Relaxed surfaces of Ge4S9 (Pca21)

Miller indices refer to the conventional cell with roughly a = 17.0 Å, b = 6.7 Å, c = 11.6 Å. A slab's termination, or an adsorbate's site, needn't be the most stable one. Unless it was free, the lattice is the bulk crystal's, which may come from another functional.

A (001) slab (16 Ge and 36 S atoms), relaxed in r2SCAN+rVV10 with the first 22 atoms held:
52
Lattice="6.6931 0 0 0 17.0895 0 0 0 23.4793" pbc="T T F"
Ge 5.492 0.707 9.197
Ge 2.128 6.075 9.181
Ge 1.201 9.251 9.197
Ge 4.565 14.619 9.181
S 1.262 4.233 10.064
S 5.431 12.778 10.064
S 4.616 2.509 10.167
S 2.077 11.054 10.167
S 1.64 7.653 10.677
S 5.053 16.198 10.677
S 6.221 4.934 12.803
S 2.958 5.412 12.829
S 0.472 13.479 12.803
S 3.735 13.956 12.829
S 1.219 1.785 13.096
S 4.525 8.488 13.122
S 5.474 10.33 13.096
S 2.168 17.033 13.122
Ge 1.176 5.612 14.132
Ge 5.517 14.157 14.132
Ge 4.539 4.712 14.239
Ge 2.155 13.257 14.239
S 2.935 3.128 6.946
S 6.225 3.623 6.94
S 3.758 11.672 6.946
S 0.468 12.167 6.94
S 4.518 0.052 7.282
S 1.212 6.763 7.256
S 2.176 8.596 7.282
S 5.481 15.308 7.256
Ge 1.172 2.94 8.276
Ge 5.521 11.485 8.276
Ge 4.52 3.813 8.363
Ge 2.174 12.358 8.363
S 1.015 0.845 8.98
S 4.355 5.92 9.034
S 5.678 9.39 8.98
S 2.339 14.465 9.034
S 1.012 7.71 14.819
S 5.682 16.255 14.819
S 4.35 2.607 14.883
S 2.344 11.151 14.883
Ge 2.119 2.475 15.035
Ge 5.485 7.844 15.048
Ge 4.574 11.02 15.035
Ge 1.208 16.388 15.048
S 1.241 4.304 15.93
S 5.452 12.849 15.93
S 4.613 6.039 16.01
S 2.08 14.584 16.01
S 1.642 0.899 16.527
S 5.051 9.443 16.527

A (010) slab (32 Ge and 72 S atoms), relaxed in r2SCAN+rVV10 with the first 52 atoms held:
104
Lattice="11.7051 0 0 0 17.0895 0 0 0 26.3427" pbc="T T F"
S 9.487 3.133 10.213
S 3.635 5.412 10.213
S 5.703 11.149 10.838
S 11.556 14.485 10.838
Ge 5.84 2.47 11.043
Ge 11.692 6.075 11.043
S 9.781 8.602 11.003
Ge 10.897 12.377 11.017
Ge 5.045 13.257 11.017
S 3.928 17.033 11.003
S 0.973 11.054 11.094
S 6.826 14.581 11.094
S 7.335 0.892 11.532
S 1.483 7.653 11.532
S 0.87 4.233 11.909
S 6.723 4.312 11.909
S 3.902 1.785 11.952
Ge 10.791 2.932 11.995
Ge 4.938 5.612 11.995
S 9.755 6.76 11.952
Ge 0.003 9.251 11.97
Ge 5.855 16.383 11.97
S 11.5 0.839 12.151
S 5.648 7.706 12.151
S 9.461 12.156 12.7
S 3.609 13.479 12.7
S 9.461 3.611 13.643
S 3.609 4.934 13.643
S 11.5 9.384 14.192
S 5.648 16.251 14.192
Ge 10.791 11.477 14.347
Ge 4.938 14.157 14.347
Ge 0.003 0.707 14.373
Ge 5.855 7.838 14.373
S 3.902 10.33 14.391
S 0.87 12.778 14.433
S 6.723 12.856 14.433
S 9.755 15.305 14.391
S 7.335 9.436 14.811
S 1.483 16.198 14.811
S 0.973 2.509 15.249
S 6.826 6.036 15.249
S 9.781 0.057 15.339
Ge 10.897 3.832 15.326
Ge 5.045 4.712 15.326
S 3.928 8.488 15.339
Ge 5.84 11.015 15.299
Ge 11.692 14.619 15.299
S 5.703 2.604 15.504
S 11.556 5.94 15.504
S 9.487 11.678 16.13
S 3.635 13.956 16.13
S 10.743 2.58 6.852
S 4.891 5.964 6.852
S 0.062 9.242 7.334
S 5.914 16.393 7.334
S 6.589 12.758 7.482
S 0.737 12.876 7.482
S 6.958 9.44 7.669
S 1.105 16.194 7.669
S 3.61 10.357 7.986
S 9.462 15.277 7.986
Ge 11.5 0.84 8.134
Ge 5.647 7.705 8.134
Ge 11.353 11.069 8.089
Ge 5.5 14.565 8.089
Ge 5.649 11.036 8.569
Ge 11.502 14.598 8.569
S 5.761 2.774 8.795
Ge 11.204 3.595 8.791
Ge 5.352 4.95 8.791
S 11.613 5.771 8.795
S 3.791 8.621 9.085
S 9.644 17.013 9.085
S 9.616 11.641 9.337
S 3.763 13.993 9.337
S 1.103 2.145 9.376
S 6.956 6.4 9.376
S 9.616 3.096 17.006
S 3.763 5.449 17.006
S 1.103 10.69 16.967
S 6.956 14.944 16.967
S 3.791 0.077 17.257
S 9.644 8.468 17.257
S 5.761 11.318 17.547
S 11.613 14.316 17.547
Ge 11.204 12.14 17.552
Ge 5.352 13.495 17.552
Ge 5.649 2.491 17.774
Ge 11.502 6.054 17.774
Ge 11.5 9.385 18.209
Ge 5.647 16.25 18.209
Ge 11.353 2.525 18.254
Ge 5.5 6.02 18.254
S 3.61 1.812 18.356
S 9.462 6.732 18.356
S 6.958 0.896 18.673
S 1.105 7.649 18.673
S 6.589 4.214 18.861
S 0.737 4.331 18.861
S 0.062 0.697 19.008
S 5.914 7.848 19.008
S 10.743 11.125 19.49
S 4.891 14.509 19.49

A (111) slab (48 Ge and 108 S atoms), relaxed in r2SCAN+rVV10 with the first 61 atoms held:
156
Lattice="13.4836 0 0 3.3224 18.0502 0 0 0 30.4943" pbc="T T F"
S 6.382 16.587 11.815
Ge 11.709 1.112 11.94
S 16.623 17.67 12.289
S 9.737 0.222 12.451
S 5.551 1.255 12.539
S 6.154 4.891 12.542
Ge 5.461 6.943 13.01
S 12.248 2.938 13.075
S 12.948 6.556 13.131
Ge 12.288 8.607 13.647
S 7.167 13.551 13.615
S 4.54 10.72 13.791
Ge 6.629 15.69 13.828
S 3.445 6.843 13.927
S 13.954 15.212 14.215
S 6.968 7.865 14.338
S 11.325 12.363 14.326
S 2.922 3.446 14.363
S 10.206 8.576 14.426
Ge 13.471 17.363 14.438
Ge 4.562 0.737 14.48
S 2.428 1.441 14.537
S 4.657 16.085 14.776
S 9.621 5.075 14.94
Ge 11.325 2.409 15.041
S 13.795 9.554 14.973
S 8.22 16.66 15.015
S 9.173 3.062 15.139
Ge 5.771 9.508 15.228
S 4.092 12.195 15.176
S 11.463 17.809 15.299
Ge 6.245 12.772 15.496
S 11.733 0.303 15.637
S 10.831 13.846 15.687
Ge 12.518 11.17 15.817
S 7.312 10.9 16.038
S 5.617 1.856 16.093
Ge 3.885 6.838 16.114
Ge 12.965 14.439 16.071
Ge 4.115 3.483 16.272
S 12.393 3.563 16.612
S 5.392 5.279 16.588
Ge 10.542 8.545 16.624
S 14.021 12.569 16.667
Ge 10.852 5.16 16.818
S 1.803 6.388 16.751
Ge 5.068 15.595 16.905
S 4.545 8.779 16.955
S 12.048 7.005 17.114
S 6.652 14.079 17.253
S 3.06 14.716 17.316
S 8.526 8.065 17.411
Ge 11.709 17.292 17.441
S 11.235 10.457 17.503
S 13.301 15.8 17.79
S 2.832 3.021 18.043
S 9.737 16.402 17.952
S 5.551 17.435 18.04
Ge 2.139 5.073 18.511
S 8.926 1.067 18.576
S 9.625 4.685 18.632
S 7.151 1.343 7.034
S 13.793 2.402 7.227
S 1.725 3.863 7.615
S 2.947 8.137 7.877
S 10.59 15.673 8.05
Ge 8.882 7.854 8.22
S 7.79 12.583 8.168
S 6.74 8.836 8.289
Ge 10.04 17.76 8.507
S 10.195 9.72 8.601
S 3.911 17.125 8.791
S 13.668 10.51 8.905
S 14.68 14.168 8.857
Ge 7.218 2.475 9.016
S 5.602 5.397 8.969
Ge 2.285 9.702 8.989
Ge 13.648 1.219 9.151
S 7.911 17.915 9.214
S 5.181 3.409 9.373
S 12.796 6.897 9.477
Ge 9.051 11.336 9.542
S 3.665 11.375 9.533
S 7.431 14.118 9.496
Ge 1.082 4.198 9.728
S 11.508 1.559 9.768
S 8.675 3.985 9.778
S 12.416 4.89 9.841
Ge 9.578 14.691 9.834
S 14.198 15.706 10.145
S 7.795 0.687 10.188
S 10.636 12.782 10.249
Ge 6.947 8.896 10.448
Ge 15.841 12.973 10.365
Ge 7.152 5.419 10.576
Ge 16.326 16.287 10.578
S 1.44 2.209 10.665
S 8.491 7.233 10.817
S 2.273 5.589 10.97
Ge 13.666 10.543 11.114
S 3.862 14.396 11.192
Ge 14.108 7.057 11.273
S 4.992 8.307 11.317
S 7.836 10.711 11.342
Ge 8.364 17.483 11.359
S 1.772 8.98 11.543
S 9.906 15.893 11.682
S 11.722 9.924 11.923
S 14.476 12.372 12.047
S 3.923 11.626 19.103
Ge 9.022 6.77 19.158
Ge 3.292 13.73 19.267
S 14.728 8.852 19.373
S 13.654 5.027 19.539
S 3.733 6.059 19.732
S 13.237 1.565 19.753
S 10.734 13.294 19.758
Ge 10.04 15.38 19.886
S 6.443 3.27 19.954
Ge 4.561 16.886 19.986
S 15.947 17.65 20.005
S 7.016 6.807 20.105
S 8.003 10.501 20.087
S 5.727 1.358 20.292
S 10.598 7.813 20.354
S 14.909 14.063 20.42
Ge 7.818 0.591 20.484
S 4.857 14.729 20.544
Ge 2.548 7.634 20.742
S 14.357 10.353 20.74
Ge 3.026 10.917 21.036
S 8.217 15.712 21.026
S 11.571 16.521 21.154
Ge 9.327 9.289 21.439
S 7.661 12.057 21.395
S 4.089 9.027 21.548
Ge 1.026 1.664 21.616
S 2.515 3.328 21.62
Ge 0.898 4.832 21.664
Ge 9.816 12.626 21.716
S 5.612 17.902 21.664
Ge 7.618 3.609 21.881
S 9.393 4.954 21.908
Ge 7.747 6.431 22.2
S 8.531 1.632 22.332
S 10.809 10.699 22.292
Ge 2.656 14.212 22.289
S 1.432 6.804 22.503
S 12.605 3.931 22.733
S 3.423 12.194 22.815
Ge 9.586 16.127 22.907
S 6.35 4.984 23.185
S 8.251 8.328 23.192
S 13.297 2.112 23.436
S 10.25 13.964 23.399
S 15.971 15.691 23.662

A (102) slab (32 Ge and 72 S atoms), relaxed in r2SCAN+rVV10 with the first 61 atoms held:
104
Lattice="6.6931 0 0 0 36.1277 0 0 0 29.3805" pbc="T T F"
S 1.219 11.452 11.744
S 5.053 21.493 11.934
S 2.958 28.153 11.928
S 2.077 1.734 11.976
S 2.333 34.252 12.026
S 6.221 27.693 12.058
Ge 4.565 34.169 12.199
S 5.431 0.07 12.437
S 6.221 8.378 12.487
S 5.673 14.5 12.546
S 5.431 18.059 12.463
S 2.958 7.934 12.666
Ge 1.201 14.442 12.785
S 2.077 16.461 13.119
Ge 1.176 28.766 13.096
S 1.02 30.976 13.089
Ge 5.492 31.168 13.243
S 1.219 24.809 13.356
Ge 4.539 27.949 13.489
S 4.36 11.26 13.714
Ge 4.539 9.053 13.774
Ge 2.128 11.431 13.799
S 4.525 5.119 13.941
Ge 1.176 8.167 13.965
S 2.168 23.075 13.978
S 5.053 33.16 14.125
S 5.474 3.368 14.513
S 1.64 13.409 14.703
S 3.735 20.07 14.697
S 4.616 29.778 14.745
S 0.472 19.609 14.827
S 4.36 26.168 14.795
Ge 2.128 26.085 14.967
S 1.262 9.975 15.231
S 1.262 28.113 15.206
S 0.472 0.294 15.255
S 1.02 6.416 15.314
S 3.735 35.978 15.435
Ge 5.492 6.358 15.553
S 4.616 8.377 15.887
Ge 5.517 20.682 15.865
S 5.673 22.892 15.858
Ge 1.201 23.085 16.011
S 5.474 16.725 16.124
Ge 2.155 19.865 16.257
Ge 2.155 0.969 16.542
S 2.333 3.176 16.482
Ge 4.565 3.347 16.568
Ge 5.517 0.083 16.733
S 4.525 14.991 16.746
S 2.168 33.163 16.709
S 1.64 25.076 16.894
S 1.219 31.412 17.281
S 5.053 5.325 17.471
S 2.958 11.986 17.465
S 2.077 21.694 17.513
S 6.221 11.525 17.595
S 2.333 18.084 17.563
Ge 4.565 18.001 17.736
S 5.431 1.891 18
S 5.431 20.03 17.974
S 6.224 24.586 6.874
S 2.903 24.008 7.03
S 1.06 3.307 7.156
S 4.258 27.341 7.996
Ge 4.479 25.129 8.136
S 4.47 21.251 8.421
Ge 1.161 24.316 8.362
S 2.229 3.121 8.674
Ge 2.224 27.732 8.736
S 1.398 29.577 8.699
S 5.448 19.517 8.995
S 3.767 0.05 9.13
S 0.474 35.785 9.269
S 0.461 16.461 9.709
S 0.982 22.542 9.688
S 1.287 26.02 9.769
S 3.751 16.006 9.873
Ge 5.467 22.504 9.996
Ge 5.52 0.702 10.322
S 5.62 2.917 10.326
S 4.584 24.528 10.267
Ge 1.123 3.238 10.621
S 5.478 32.889 10.6
Ge 2.169 36.04 10.692
Ge 2.165 17.112 10.991
S 2.321 19.324 10.964
Ge 4.547 19.512 11.047
S 2.174 13.202 11.184
Ge 5.513 16.251 11.194
S 4.515 31.165 11.22
S 5.707 34.388 18.021
Ge 1.226 34.434 18.232
S 2.005 0.359 18.656
Ge 1.173 12.566 18.668
S 1.014 14.774 18.691
Ge 5.481 14.992 18.785
Ge 4.547 11.778 19.011
S 5.053 16.989 19.658
S 1.076 8.115 19.798
Ge 2.14 9.795 20.141
S 4.343 9.879 20.152
S 4.61 13.585 20.284
S 1.325 11.778 20.748
